Relaxed crystal structures

Cu3HfS4 (Amm2), relaxed in r2SCAN:
{"group": "Amm2", "cell": {"a": 3.723, "b": 8.407, "c": 9.138}, "sites": [["Cu", "2a", 0, 0, 0], ["Cu", "4e", 0.5, 0.2095, 0.2969], ["Hf", "2a", 0, 0, 0.6523], ["S", "2b", 0.5, 0, 0.4617], ["S", "2b", 0.5, 0, 0.858], ["S", "4d", 0, 0.2042, 0.1605]]}

CsNi3S4 (P6/mmm), relaxed in r2SCAN:
{"group": "P6/mmm", "cell": {"a": 5.627, "c": 6.869}, "sites": [["Cs", "1b", 0, 0, 0.5], ["Ni", "3f", 0.5, 0, 0], ["S", "4h", "1/3", "2/3", 0.2121]]}

CsCo3S4 (P6/mmm), relaxed in r2SCAN:
{"group": "P6/mmm", "cell": {"a": 5.591, "c": 6.952}, "sites": [["Cs", "1b", 0, 0, 0.5], ["Co", "3f", 0.5, 0, 0], ["S", "4h", "1/3", "2/3", 0.2138]]}

Pd3AuS4 (Cmmm), relaxed in r2SCAN:
{"group": "Cmmm", "cell": {"a": 7.023, "b": 7.165, "c": 6.231}, "sites": [["Au", "2a", 0, 0, 0], ["Pd", "2b", 0.5, 0, 0], ["Pd", "4f", 0.25, 0.25, 0.5], ["S", "8n", 0, 0.2576, 0.2523]]}

AgPd3S4 (Cmmm), relaxed in r2SCAN:
{"group": "Cmmm", "cell": {"a": 7, "b": 7.254, "c": 6.23}, "sites": [["Ag", "2a", 0, 0, 0], ["Pd", "2b", 0.5, 0, 0], ["Pd", "4f", 0.25, 0.25, 0.5], ["S", "8n", 0, 0.2617, 0.2535]]}

Pt3AuS4 (Cmmm), relaxed in r2SCAN:
{"group": "Cmmm", "cell": {"a": 6.992, "b": 7.229, "c": 6.181}, "sites": [["Au", "2a", 0, 0, 0], ["Pt", "2b", 0.5, 0, 0], ["Pt", "4f", 0.25, 0.25, 0.5], ["S", "8n", 0, 0.2608, 0.2535]]}

PdAu3S4 (Cmmm), relaxed in r2SCAN:
{"group": "Cmmm", "cell": {"a": 7.386, "b": 7.23, "c": 6.364}, "sites": [["Pd", "2a", 0, 0, 0], ["Au", "2b", 0.5, 0, 0], ["Au", "4f", 0.25, 0.25, 0.5], ["S", "8n", 0, 0.2416, 0.2468]]}

Pd3AuS4 (P2/m), relaxed in r2SCAN:
{"group": "P2/m", "cell": {"a": 7.212, "b": 3.511, "c": 12.396, "beta": 90}, "sites": [["Au", "2m", 0.1291, 0, 0.1296], ["Pd", "2m", 0.3784, 0, 0.3782], ["Pd", "2n", 0.6265, 0.5, 0.1284], ["Pd", "2n", 0.8767, 0.5, 0.3802], ["S", "2m", 0.8111, 0, 0.0647], ["S", "2m", 0.067, 0, 0.3218], ["S", "2m", 0.3132, 0, 0.5625], ["S", "2m", 0.5551, 0, 0.8067]]}

Pd3AuS4 (Pmmm), relaxed in r2SCAN:
{"group": "Pmmm", "cell": {"a": 7.012, "b": 3.578, "c": 6.247}, "sites": [["Au", "1a", 0, 0, 0], ["Pd", "1b", 0.5, 0, 0], ["Pd", "2l", 0.2529, 0.5, 0.5], ["S", "2r", 0, 0.5, 0.2577], ["S", "2t", 0.5, 0.5, 0.2465]]}

Pd3AuS4 (P42/m), relaxed in r2SCAN:
{"group": "P4_2/m", "cell": {"a": 6.56, "c": 6.67}, "sites": [["Au", "2c", 0, 0.5, 0], ["Pd", "2e", 0, 0, 0.25], ["Pd", "4j", 0.4656, 0.258, 0], ["S", "8k", 0.1957, 0.3056, 0.2334]]}

Pt3IrS4 (Cmmm), relaxed in r2SCAN:
{"group": "Cmmm", "cell": {"a": 6.806, "b": 7.029, "c": 6.189}, "sites": [["Ir", "2a", 0, 0, 0], ["Pt", "2b", 0.5, 0, 0], ["Pt", "4f", 0.25, 0.25, 0.5], ["S", "8n", 0, 0.2488, 0.2471]]}
